Relaxed point defects in Sr2Zr3O8 (C2/m)

Each is one defect in a periodic cell, named by the atoms that it adds and removes. Nearby atoms may have rearranged, and its site needn't be the most stable one. Unless it was free, the lattice is the bulk crystal's, which may come from another functional.

Zr in place of one O atom (O39Sr10Zr16, charge +2, atomic moments summing to 1.4 μB), loosely relaxed in r2SCAN:
65
Lattice="-7.8644 -3.2905 5.1696 2.0556 -3.2905 10.25 -5.9281 9.8716 0.0297" pbc="T T T"
O -1.502 1.374 0.522
O -5.578 3.287 2.141
O -5.551 6.6 2.497
Zr -6.886 5.09 2.618
Zr -6.889 8.181 2.612
O -8.201 6.61 2.845
O -2.265 -0.047 3.03
O -2.322 3.321 2.972
Sr -4.638 3.313 4.335
Sr -10.166 6.601 4.379
O -6.458 -1.867 4.59
O -0.442 -1.293 4.601
O -6.54 1.818 4.601
O -6.544 4.744 4.65
Zr -1.952 -0.018 5.13
Zr -1.909 3.097 5.064
Zr -7.984 3.284 5.117
O -3.289 4.975 5.636
O -3.46 -1.363 5.719
O -3.399 1.572 5.653
O -9.375 1.836 5.718
O -9.362 4.693 5.746
Sr -5.591 6.62 5.945
Sr -5.585 0 5.978
Sr -11.53 3.302 6.07
O -1.613 -0.038 7.24
O -7.525 3.226 7.236
O -7.495 -3.256 7.267
O -7.558 -0.016 7.442
O -7.53 6.576 7.457
Zr -2.915 -1.736 7.698
Zr -8.809 -1.595 7.667
Zr -8.824 1.584 7.66
Zr -2.915 4.856 7.741
Zr -8.811 5.008 7.728
Zr -2.88 1.663 7.762
O -4.192 -3.329 7.965
O -4.149 3.266 8.019
O -4.201 0.042 8.214
O -10.126 3.259 8.22
O -4.22 6.523 8.161
Sr -0.207 -0.05 9.375
Sr -6.083 -3.333 9.487
Sr -6.123 3.283 9.453
O -2.399 -1.442 9.703
O -2.334 1.424 9.713
O -8.317 4.619 9.734
O -8.465 1.644 9.791
Zr -3.744 -0.008 10.323
Zr -9.791 3.275 10.294
Zr -3.878 6.576 10.272
O -5.213 -1.436 10.813
O -5.168 1.491 10.84
O -11.238 4.623 10.847
O -5.256 5.118 10.846
Sr -1.558 -3.34 11.069
Sr -7.091 0.062 11.152
O -9.44 -0.003 12.389
O -9.45 3.263 12.387
O -3.516 -3.326 12.606
Zr -4.818 -4.89 12.835
Zr -4.834 -1.799 12.833
O -6.152 -3.334 12.985
O -6.152 -0.003 13.317
O -10.274 1.858 14.874

Zr in place of one O atom (O39Sr10Zr16, charge +4), relaxed in r2SCAN:
65
Lattice="-7.8644 -3.2905 5.1696 2.0556 -3.2905 10.25 -5.9281 9.8716 0.0297" pbc="T T T"
Zr -5.92 9.799 0.057
O -1.278 1.385 0.668
O -5.561 3.326 2.163
O -5.441 6.672 2.406
Zr -6.806 5.048 2.627
O -2.34 3.327 2.713
Zr -6.962 8.167 2.659
O -8.152 6.552 2.87
O -2.228 0.033 3.036
Sr -4.17 3.342 4.322
Sr -10.118 6.69 4.352
O -6.419 -1.936 4.649
O -0.546 -1.389 4.621
O -6.275 1.906 4.621
O -6.369 4.78 4.666
Zr -1.967 0.043 5.135
Zr -7.552 3.237 5.247
O -3.426 -1.369 5.727
O -3.432 1.423 5.673
O -9.068 1.813 5.656
O -3.447 5.218 5.72
Sr -5.638 -0.036 5.995
O -9.707 4.712 5.953
Sr -5.616 6.665 6.038
Zr -11.653 4.57 6.928
O -7.156 -3.76 7.237
O -1.606 -0.014 7.241
O -7.549 3.361 7.321
O -7.67 6.662 7.484
O -7.568 0.098 7.617
Zr -3.005 4.893 7.635
Zr -2.879 -1.53 7.709
Zr -8.924 1.644 7.709
Zr -3.1 1.762 7.652
Zr -8.89 -1.42 7.806
Zr -8.722 5.031 7.818
O -4.315 3.341 7.933
O -4.271 0.022 8.213
O -10.338 3.382 8.192
O -4.238 6.519 8.277
Sr -0.198 -0.154 9.517
O -2.374 1.441 9.595
Sr -6.185 3.317 9.565
Sr -6.239 -3.223 9.71
O -2.446 -1.411 9.735
O -8.473 1.965 9.705
O -8.377 -1.826 9.758
O -8.436 4.785 9.797
Zr -3.79 0.088 10.336
Zr -9.874 3.369 10.348
O -5.284 -1.336 10.889
O -5.25 1.482 10.894
O -5.353 5.188 10.903
Sr -7.471 0.111 10.968
O -11.315 4.738 10.973
Sr -1.595 -3.259 11.141
O -9.496 3.278 12.422
O -9.569 0.018 12.465
O -3.547 -3.282 12.651
Zr -4.832 -1.713 12.835
Zr -4.846 -4.821 12.923
O -6.152 -3.25 13.14
O -6.175 0.067 13.472
Sr -8.511 -0.168 14.555
O -10.186 1.708 15.078

Zr in place of one O atom (O39Sr10Zr16, charge +6), loosely relaxed in r2SCAN:
65
Lattice="-7.8644 -3.2905 5.1696 2.0556 -3.2905 10.25 -5.9281 9.8716 0.0297" pbc="T T T"
O -1.479 1.471 0.469
O -5.58 3.265 2.115
Zr -1.097 1.69 2.339
O -5.536 6.648 2.543
Zr -6.864 8.175 2.623
Zr -6.851 5.099 2.661
O -8.157 6.641 2.933
O -2.259 0.126 3.092
O -2.285 3.261 3.171
Sr -4.697 3.06 4.269
Sr -10.171 6.516 4.367
O -6.477 -1.893 4.589
O -0.472 -1.211 4.609
O -6.592 1.694 4.567
O -6.488 4.633 4.647
Zr -7.975 3.216 5.073
Zr -2.14 -0.225 5.161
Zr -13.773 6.552 5.205
O -2.947 1.687 5.522
O -3.325 4.962 5.595
O -3.554 -1.427 5.722
O -9.341 4.622 5.73
O -9.334 1.734 5.773
Sr -5.591 6.599 5.901
Sr -5.769 -0.121 6.096
Sr -11.501 3.247 6.134
O -1.638 -0.034 7.15
O -7.48 3.177 7.229
O -7.553 -3.138 7.283
O -7.527 6.61 7.413
O -7.589 -0.11 7.734
Zr -8.749 1.62 7.67
Zr -8.743 5 7.654
Zr -2.936 -1.783 7.781
Zr -2.878 1.657 7.765
Zr -2.925 4.906 7.848
O -4.121 3.26 7.884
O -4.166 -3.381 7.967
O -4.183 0.091 8.17
O -10.054 3.225 8.249
O -4.233 6.476 8.187
Sr -0.213 -0.008 9.271
Sr -6.049 -3.369 9.448
Sr -6.029 3.342 9.433
O -2.404 -1.418 9.703
O -2.326 1.457 9.67
O -8.251 4.657 9.703
O -8.495 1.657 9.882
Zr -3.757 0.032 10.322
Zr -9.724 3.457 10.296
Zr -9.917 0.276 10.358
O -5.252 -1.409 10.741
O -11.247 4.624 10.841
O -5.169 1.52 10.873
O -5.281 5.176 10.9
Sr -1.604 -3.328 11.051
Sr -7.053 0.101 11.132
O -9.385 0.058 12.312
O -9.49 3.23 12.387
O -3.547 -3.349 12.561
Zr -4.877 -1.835 12.76
Zr -4.849 -4.884 12.851
O -6.192 -3.352 12.891
O -6.153 -0.01 13.285
O -10.31 1.809 14.941

Zr in place of one O atom (O39Sr10Zr16, charge -2), loosely relaxed in r2SCAN:
65
Lattice="-7.8644 -3.2905 5.1696 2.0556 -3.2905 10.25 -5.9281 9.8716 0.0297" pbc="T T T"
O -1.586 1.461 0.581
O -5.552 3.217 2.128
O -5.446 6.381 2.432
Zr -6.546 8.203 2.533
Zr -6.897 5.039 2.602
O -8.125 6.569 2.742
O -2.26 3.269 2.827
O -2.128 -0.016 3.006
Sr -9.99 6.597 4.14
Sr -4.204 3.277 4.305
O -6.416 -1.994 4.633
O -0.467 -1.453 4.63
O -6.457 1.869 4.646
O -6.441 4.68 4.626
Zr -1.917 -0.015 5.04
Zr -7.893 3.305 5.197
O -3.4 -1.448 5.652
O -3.378 1.407 5.692
O -9.328 1.874 5.728
O -9.343 4.765 5.704
O -3.342 5.103 5.702
Sr -5.58 6.521 5.94
Sr -5.601 -0.003 5.983
Sr -11.521 3.287 5.992
Zr -6.04 -3.295 6.571
O -1.617 -0.048 7.225
O -7.552 3.398 7.267
O -7.605 6.585 7.483
O -7.435 0.182 7.557
Zr -2.95 -1.694 7.671
Zr -8.508 -1.642 7.697
Zr -2.913 1.718 7.687
Zr -8.919 1.502 7.758
Zr -2.861 4.855 7.763
Zr -8.898 5.002 7.752
O -4.418 -3.274 7.948
O -4.197 3.284 8.001
O -4.214 6.543 7.995
O -4.229 0.036 8.194
O -10.173 3.274 8.234
Sr -0.282 0.02 9.443
Sr -6.227 3.249 9.475
O -2.492 -1.473 9.698
O -2.414 1.394 9.711
O -8.33 -1.869 9.817
O -8.35 1.889 9.77
O -8.429 4.766 9.752
Sr -6.229 -3.31 9.893
Zr 1.606 -3.297 10.067
Zr -3.865 -0.001 10.295
Zr -9.821 3.266 10.314
O -5.299 1.411 10.824
O -5.461 5.116 10.848
O -5.32 -1.379 10.907
O -11.229 4.651 10.93
Sr -7.502 0.029 11.107
Sr -1.61 -3.285 11.212
O -9.388 3.274 12.388
O -3.521 -3.3 12.713
O -9.43 -0.028 12.666
Zr -4.815 -4.908 12.917
Zr -4.85 -1.724 12.899
O -6.163 -3.319 13.063
O -6.184 -0.032 13.345
O -10.263 1.973 14.893

Zr in place of one O atom (O39Sr10Zr16, charge -4, atomic moments summing to 1.2 μB), loosely relaxed in r2SCAN:
65
Lattice="-7.8644 -3.2905 5.1696 2.0556 -3.2905 10.25 -5.9281 9.8716 0.0297" pbc="T T T"
O -1.52 1.448 0.558
O -5.573 3.227 2.12
O -5.435 6.27 2.47
Zr -6.455 8.154 2.52
Zr -6.928 4.998 2.582
O -8.069 6.62 2.67
O -2.289 3.326 2.844
O -2.214 0.015 3.018
Sr -9.933 6.741 4.061
Sr -4.251 3.339 4.326
O -6.282 -1.849 4.565
O -0.434 -1.425 4.624
O -6.45 1.893 4.635
O -6.506 4.718 4.65
Zr -1.9 -0.008 5.111
Zr -7.82 -3.3 5.233
Zr -7.943 3.329 5.223
O -3.36 -1.363 5.561
O -3.411 1.456 5.678
O -9.311 1.814 5.717
O -9.481 4.734 5.687
O -3.411 5.119 5.752
Sr -5.549 -0.004 5.993
Sr -5.623 6.55 6.041
Sr -11.505 3.091 6.083
Zr -11.423 6.089 6.605
O -1.527 0.141 7.177
O -7.504 3.24 7.24
O -7.35 -2.958 7.415
O -7.495 0.011 7.495
O -7.596 6.587 7.513
Zr -3.106 -1.842 7.629
Zr -8.841 -1.57 7.726
Zr -2.883 1.719 7.675
Zr -8.793 1.549 7.763
Zr -2.892 4.876 7.803
Zr -9.04 5.045 7.781
O -4.193 3.308 8.064
O -4.253 0.099 8.171
O -4.208 6.578 8.167
O -10.183 3.044 8.267
Sr -0.315 -0.058 9.397
Sr -6.22 3.327 9.52
O -2.481 -1.439 9.7
O -2.424 1.371 9.706
Sr -6.238 -3.272 9.751
O -8.401 -1.791 9.795
O -8.315 1.857 9.793
O -8.435 4.678 9.807
Zr -3.888 -0.051 10.227
Zr -9.858 3.251 10.299
O -5.319 1.408 10.812
O -5.367 -1.378 10.916
O -11.295 4.643 10.937
O -5.28 5.147 10.863
Sr -1.531 -3.318 11.051
Sr -7.512 0.004 11.137
O -9.424 3.298 12.387
O -3.533 -3.284 12.58
O -9.453 0.01 12.622
Zr -4.858 -4.88 12.884
Zr -4.827 -1.721 12.894
O -6.158 -3.301 13.106
O -6.197 -0.027 13.346
O -10.023 1.924 14.864

Zr in place of one O atom (O39Sr10Zr16, charge +3, atomic moments summing to 0.8 μB), loosely relaxed in r2SCAN:
65
Lattice="-7.8644 -3.2905 5.1696 2.0556 -3.2905 10.25 -5.9281 9.8716 0.0297" pbc="T T T"
O -1.491 1.386 0.529
O -5.577 3.282 2.136
O -5.558 6.602 2.491
Zr -6.893 5.088 2.616
Zr -6.888 8.171 2.599
O -8.202 6.615 2.842
O -2.273 -0.03 3.034
O -2.296 3.295 3.009
Sr -4.633 3.303 4.314
Sr -10.163 6.596 4.38
O -6.462 -1.873 4.591
O -0.45 -1.306 4.596
O -6.527 1.81 4.605
O -6.541 4.738 4.644
Zr -1.959 -0.058 5.116
Zr -1.932 3.208 5.101
Zr -7.976 3.28 5.111
O -3.265 4.956 5.644
O -3.461 -1.347 5.708
O -3.272 1.627 5.656
O -9.369 1.823 5.719
O -9.355 4.686 5.745
Sr -5.584 6.605 5.946
Sr -5.615 -0.017 5.987
Sr -11.525 3.292 6.081
O -1.614 -0.006 7.199
O -7.519 3.218 7.237
O -7.51 -3.231 7.268
O -7.531 6.589 7.447
O -7.569 -0.036 7.46
Zr -8.836 -1.602 7.64
Zr -8.806 1.597 7.647
Zr -2.918 -1.742 7.711
Zr -8.807 5.013 7.715
Zr -2.916 1.668 7.798
Zr -2.906 4.866 7.767
O -4.193 -3.324 7.959
O -4.159 3.279 8.012
O -4.207 0.047 8.209
O -10.117 3.258 8.221
O -4.216 6.513 8.165
Sr -0.21 -0.037 9.349
Sr -6.094 -3.327 9.477
Sr -6.116 3.289 9.457
O -2.393 -1.435 9.691
O -2.343 1.425 9.721
O -8.31 4.622 9.728
O -8.501 1.624 9.795
Zr -3.757 -0.017 10.334
Zr -9.786 3.315 10.295
Zr -3.869 6.563 10.265
O -5.213 -1.447 10.813
O -5.186 1.478 10.841
O -11.242 4.627 10.845
O -5.259 5.126 10.848
Sr -1.575 -3.343 11.057
Sr -7.105 0.028 11.162
O -9.445 -0.027 12.392
O -9.452 3.257 12.388
O -3.514 -3.336 12.605
Zr -4.822 -4.888 12.837
Zr -4.828 -1.808 12.835
O -6.151 -3.336 12.984
O -6.15 -0.012 13.317
O -10.271 1.852 14.892

Zr in place of one O atom (O39Sr10Zr16, charge +1, atomic moments summing to 0.8 μB), loosely relaxed in r2SCAN:
65
Lattice="-7.8644 -3.2905 5.1696 2.0556 -3.2905 10.25 -5.9281 9.8716 0.0297" pbc="T T T"
Zr -0.014 0.015 0.018
O -1.522 1.353 0.516
O -5.577 3.275 2.135
O -5.542 6.578 2.489
Zr -6.881 5.083 2.608
Zr -6.887 8.179 2.621
O -8.203 6.583 2.832
O -2.281 -0.105 2.997
O -2.334 3.352 2.969
Sr -4.627 3.329 4.325
Sr -10.159 6.618 4.377
O -6.45 -1.86 4.591
O -0.445 -1.304 4.597
O -6.529 1.826 4.603
O -6.538 4.747 4.647
Zr -1.928 0.058 5.105
Zr -1.905 3.052 5.058
Zr -7.977 3.288 5.124
O -3.318 4.995 5.644
O -3.464 -1.35 5.712
O -3.448 1.59 5.689
O -9.375 1.848 5.707
O -9.357 4.701 5.743
Sr -5.586 6.626 5.941
Sr -5.573 0.011 5.986
Sr -11.529 3.309 6.059
O -7.525 3.233 7.235
O -7.491 -3.295 7.272
O -1.605 -0.039 7.258
O -7.573 -0.011 7.416
O -7.522 6.569 7.452
Zr -2.9 -1.725 7.661
Zr -8.828 -1.608 7.724
Zr -8.83 1.568 7.66
Zr -8.816 5.013 7.733
Zr -2.851 1.667 7.754
Zr -2.918 4.86 7.754
O -4.19 -3.322 7.956
O -4.137 3.272 8.049
O -4.198 0.033 8.211
O -10.131 3.271 8.219
O -4.216 6.539 8.161
Sr -0.209 -0.062 9.396
Sr -6.091 -3.325 9.474
Sr -6.123 3.278 9.452
O -2.406 -1.453 9.697
O -2.334 1.414 9.731
O -8.317 4.612 9.733
O -8.469 1.635 9.789
Zr -3.746 -0.021 10.305
Zr -9.801 3.263 10.293
O -5.223 -1.439 10.822
O -5.176 1.481 10.832
O -11.235 4.631 10.845
O -5.246 5.103 10.833
Sr -1.549 -3.348 11.062
Sr -7.104 0.067 11.168
O -9.435 0.01 12.411
O -9.445 3.271 12.382
O -3.517 -3.326 12.601
Zr -4.822 -4.893 12.839
Zr -4.829 -1.797 12.834
O -6.15 -3.333 13.002
O -6.15 -0.009 13.322
O -10.256 1.873 14.873

Zr in place of one O atom (O39Sr10Zr16, charge +5, atomic moments summing to 0.4 μB), loosely relaxed in r2SCAN:
65
Lattice="-7.8644 -3.2905 5.1696 2.0556 -3.2905 10.25 -5.9281 9.8716 0.0297" pbc="T T T"
O -1.274 1.391 0.676
O -5.557 3.325 2.158
O -5.466 6.652 2.354
Zr -6.833 5.015 2.621
O -2.34 3.341 2.702
Zr -6.996 8.151 2.669
O -8.165 6.539 2.873
O -2.234 0.034 3.032
Sr -4.159 3.342 4.314
Sr -10.123 6.718 4.336
O -0.559 -1.397 4.618
O -6.237 1.869 4.609
O -6.419 -1.952 4.661
O -6.358 4.769 4.658
Zr -1.988 0.048 5.117
Zr -7.491 3.194 5.232
O -3.426 1.423 5.676
O -9.062 1.86 5.671
O -3.45 5.216 5.715
O -3.419 -1.377 5.755
Sr -5.619 -0.05 6.017
O -9.802 4.811 5.991
Sr -5.624 6.651 6.041
Zr -11.746 4.544 6.917
O -1.561 -0.004 7.231
O -7.124 -3.774 7.259
O -7.542 3.4 7.318
O -7.698 6.635 7.477
O -7.575 0.107 7.617
Zr -3.022 4.891 7.629
Zr -2.795 -1.495 7.716
Zr -8.922 1.636 7.719
Zr -3.084 1.771 7.656
Zr -8.9 -1.414 7.809
Zr -8.736 4.985 7.793
O -4.319 3.333 7.923
O -4.234 0.011 8.212
O -10.356 3.43 8.199
O -4.249 6.517 8.286
Sr -0.167 -0.117 9.54
O -2.353 1.465 9.597
Sr -6.175 3.318 9.573
O -2.41 -1.397 9.743
O -8.473 1.979 9.695
Sr -6.288 -3.238 9.768
O -8.384 -1.828 9.756
O -8.477 4.811 9.782
Zr -3.77 0.094 10.33
Zr -3.883 6.519 10.297
Zr -9.878 3.371 10.363
O -5.26 -1.347 10.87
O -5.253 1.471 10.885
O -5.352 5.193 10.919
Sr -7.469 0.114 10.955
O -11.322 4.732 10.978
Sr -1.598 -3.261 11.131
O -9.504 3.27 12.428
O -9.567 0.031 12.468
O -3.538 -3.308 12.645
Zr -4.799 -1.73 12.807
Zr -4.852 -4.829 12.928
O -6.143 -3.246 13.122
O -6.15 0.057 13.483
Sr -8.47 -0.13 14.537
O -10.242 1.651 15.109

Zr in place of one O atom (O39Sr10Zr16, charge -1, atomic moments summing to 0.6 μB), loosely relaxed in r2SCAN:
65
Lattice="-7.8644 -3.2905 5.1696 2.0556 -3.2905 10.25 -5.9281 9.8716 0.0297" pbc="T T T"
O -1.595 1.457 0.593
O -5.549 3.219 2.123
O -5.457 6.396 2.401
Zr -6.591 8.171 2.543
Zr -6.88 5.014 2.589
O -8.108 6.566 2.714
O -2.252 3.285 2.821
O -2.115 -0.012 3.002
Sr -9.956 6.586 4.128
Sr -4.207 3.292 4.316
O -0.468 -1.449 4.602
O -6.446 4.696 4.618
O -6.458 -1.985 4.683
O -6.453 1.888 4.65
Zr -1.928 -0.02 5.054
Zr -7.897 3.316 5.187
O -3.402 -1.448 5.645
O -3.366 1.412 5.688
O -9.326 1.883 5.731
O -9.355 4.763 5.715
O -3.339 5.114 5.714
Sr -5.57 6.528 5.941
Sr -5.59 0.026 5.972
Sr -11.513 3.262 5.981
Zr -6.012 -3.305 6.521
O -1.605 -0.058 7.217
O -7.548 3.395 7.27
O -7.468 0.158 7.516
O -7.592 6.582 7.473
Zr -2.919 -1.697 7.67
Zr -8.596 -1.595 7.721
Zr -2.913 1.722 7.693
Zr -8.908 1.538 7.755
Zr -2.866 4.858 7.767
Zr -8.867 5 7.759
O -4.399 -3.279 7.912
O -4.194 3.282 8.004
O -4.221 6.546 8.013
O -4.225 0.009 8.179
O -10.171 3.299 8.242
Sr -0.275 0.023 9.447
Sr -6.219 3.24 9.485
O -2.488 -1.485 9.692
O -2.419 1.38 9.705
O -8.343 -1.866 9.791
O -8.355 1.888 9.766
O -8.421 4.763 9.758
Sr -6.213 -3.311 9.864
Zr 1.589 -3.307 10.075
Zr -3.87 -0.021 10.285
Zr -9.815 3.274 10.331
O -5.301 1.39 10.818
O -5.314 -1.401 10.913
O -11.218 4.669 10.949
O -5.471 5.113 10.858
Sr -7.503 0.025 11.118
Sr -1.629 -3.29 11.21
O -9.394 3.282 12.413
O -3.516 -3.306 12.749
O -9.436 -0.025 12.677
Zr -4.82 -4.904 12.936
Zr -4.845 -1.729 12.908
O -6.158 -3.321 13.081
O -6.182 -0.03 13.345
O -10.28 1.969 14.915

Zr in place of one O atom (O39Sr10Zr16, charge -3, atomic moments summing to 0.6 μB), loosely relaxed in r2SCAN:
65
Lattice="-7.8644 -3.2905 5.1696 2.0556 -3.2905 10.25 -5.9281 9.8716 0.0297" pbc="T T T"
O -1.543 1.442 0.551
O -5.57 3.237 2.115
O -5.425 6.26 2.49
Zr -6.448 8.133 2.547
Zr -6.922 4.994 2.595
O -8.049 6.633 2.682
O -2.288 3.321 2.848
O -2.221 0.003 3.023
Sr -9.928 6.724 4.046
Sr -4.253 3.338 4.329
O -6.32 -1.851 4.591
O -0.428 -1.422 4.611
O -6.456 1.898 4.635
O -6.516 4.721 4.656
Zr -1.914 -0.004 5.101
Zr -7.844 -3.285 5.198
Zr -7.944 3.322 5.219
O -3.351 -1.41 5.613
O -3.412 1.439 5.676
O -9.309 1.815 5.72
O -9.49 4.754 5.718
O -3.414 5.127 5.755
Sr -5.563 0.004 6.006
Sr -5.618 6.556 6.042
Sr -11.505 3.074 6.091
Zr -11.451 6.075 6.579
O -1.539 0.114 7.176
O -7.514 3.254 7.24
O -7.361 -2.963 7.376
O -7.501 0.001 7.504
O -7.596 6.581 7.503
Zr -3.069 -1.812 7.649
Zr -8.851 -1.572 7.719
Zr -2.879 1.72 7.672
Zr -8.793 1.546 7.765
Zr -2.888 4.873 7.799
Zr -9.019 5.026 7.789
O -4.188 3.307 8.057
O -4.255 0.107 8.181
O -4.207 6.602 8.168
O -10.179 3.041 8.269
Sr -0.294 -0.053 9.387
Sr -6.209 3.329 9.514
Sr -6.233 -3.26 9.739
O -2.531 -1.478 9.676
O -2.408 1.36 9.701
O -8.406 -1.811 9.791
O -8.31 1.872 9.793
O -8.452 4.706 9.793
Zr -3.895 -0.018 10.236
Zr -9.864 3.244 10.297
O -5.318 1.418 10.815
O -5.354 -1.374 10.904
O -11.284 4.66 10.935
O -5.231 5.14 10.878
Sr -1.531 -3.32 11.069
Sr -7.511 0.004 11.124
O -9.418 3.308 12.385
O -3.519 -3.277 12.598
O -9.453 0.011 12.615
Zr -4.833 -4.868 12.869
Zr -4.829 -1.715 12.89
O -6.148 -3.296 13.091
O -6.198 -0.026 13.343
O -10.036 1.928 14.864

Zr in place of one Sr atom (O80Sr19Zr31, charge +2), relaxed in r2SCAN:
130
Lattice="9.92 -6.5811 5.0804 9.92 6.5811 5.0804 -9.8007 -3.2905 10.3095" pbc="T T T"
O 0.581 -0.001 2.201
Zr 4.881 -1.587 2.564
Zr 4.888 1.582 2.559
O 3.427 0.003 3.07
Sr 7.634 -3.3 4.29
Zr 1.711 0 4.349
Sr 7.634 3.294 4.293
O 5.428 -1.871 4.548
O 5.43 1.867 4.541
O 5.407 -4.699 4.585
O -0.122 -1.289 4.562
Zr 4.003 -3.281 5.093
Zr 9.904 -0.005 5.087
Zr 3.999 3.276 5.087
Zr -1.822 0.005 5.187
O 2.513 -1.579 5.499
O 2.517 1.58 5.498
O 8.59 -5.165 5.706
O -3.202 -1.433 5.651
O 8.467 -1.438 5.667
O 8.467 1.428 5.667
O 8.591 5.164 5.705
Sr 0.361 -3.287 5.93
Sr 6.276 -0.003 5.924
O 4.305 -3.218 7.167
O 10.271 -0.004 7.185
O 4.31 3.215 7.16
O -1.514 -0.002 7.26
O 10.311 -3.252 7.42
O 10.309 3.246 7.424
O -1.568 -3.307 7.483
O 4.33 -0.003 7.476
Zr 14.875 -1.558 7.622
Zr 14.868 1.553 7.627
Zr 3.017 -5.017 7.666
Zr 9.074 -4.847 7.672
Zr -2.857 -1.738 7.715
Zr 8.962 -1.727 7.671
Zr 3.008 -1.543 7.701
Zr 3.014 1.54 7.699
Zr 8.96 1.72 7.672
Zr 9.073 4.843 7.673
O -4.201 -3.264 7.896
O 1.693 0.002 7.928
O 13.57 -0.007 7.881
O 7.723 -3.357 7.995
O 7.722 3.352 7.99
O 1.702 -3.273 8.131
O 13.531 -3.282 8.102
O 7.628 -0.007 8.142
O 13.525 3.278 8.111
O 7.783 -6.58 8.184
Sr -6.139 -3.294 9.426
Sr 5.695 -3.282 9.42
Sr 11.608 -0.004 9.413
Sr 5.701 3.278 9.421
Sr -0.239 -0.003 9.49
O 9.804 -5.29 9.644
O -2.464 -5.144 9.73
O 3.51 -4.706 9.66
O 15.329 -1.888 9.658
O 3.467 -1.849 9.666
O -2.444 -1.437 9.726
O 9.426 -1.425 9.679
O 9.424 1.412 9.677
O 3.477 1.845 9.664
Zr 2.029 -3.296 10.244
Zr 7.982 -0.009 10.234
Zr -9.688 -3.289 10.321
Zr -3.89 -0.023 10.279
O 6.719 -5.138 10.746
O 12.438 -1.95 10.749
O 0.606 -4.714 10.804
O 0.599 -1.886 10.815
O 6.539 -1.433 10.803
O 6.541 1.418 10.787
O 0.615 1.882 10.816
O 12.438 1.944 10.752
O -5.361 -5.144 10.875
O -5.348 -1.438 10.861
Sr 4.386 -6.579 11.028
Sr 10.271 -3.298 11.028
Sr 16.276 -0.003 11.022
Sr -1.615 -3.298 11.118
Sr 4.355 -0.005 11.054
O 2.401 -3.292 12.326
O 8.324 -0.004 12.329
O 2.422 3.29 12.316
O -3.57 -6.535 12.406
O -3.563 -0.049 12.39
O 2.409 -6.571 12.547
O 14.25 0.001 12.462
O -3.68 -3.294 12.593
O 8.344 -3.276 12.599
O 2.39 -0.012 12.569
Zr 12.942 -1.564 12.741
Zr 1.108 -8.135 12.81
Zr 1.085 -5.021 12.815
Zr 7.051 -4.847 12.817
Zr 7.006 -1.729 12.811
Zr 1.074 -1.565 12.82
Zr 1.097 1.554 12.814
Zr 7.016 1.728 12.788
O 5.712 -3.32 13.014
O 11.642 -0.004 12.979
O -0.215 -6.593 13.066
O -0.229 0.009 13.057
O 5.724 -6.59 13.245
O 11.628 -3.311 13.211
O -0.26 -3.299 13.303
O 5.676 0.008 13.285
Sr 3.746 -3.29 14.545
Sr 9.666 0.002 14.526
O 13.438 -1.875 14.735
O 1.617 -8.443 14.814
O 7.476 -5.173 14.822
O 1.549 -4.706 14.816
O 1.542 -1.882 14.819
O 7.457 -1.412 14.827
O 1.61 1.862 14.817
Zr 11.966 -3.286 15.322
Zr 6.03 0.021 15.37
O 4.619 -5.154 15.931
O 10.541 -1.867 15.885
O 4.608 -1.431 15.945
Sr 2.418 -6.555 16.173
Sr 8.347 -3.285 16.176
Sr 2.416 -0.03 16.171
O 6.392 -3.291 17.732
O 9.713 -3.285 18.427
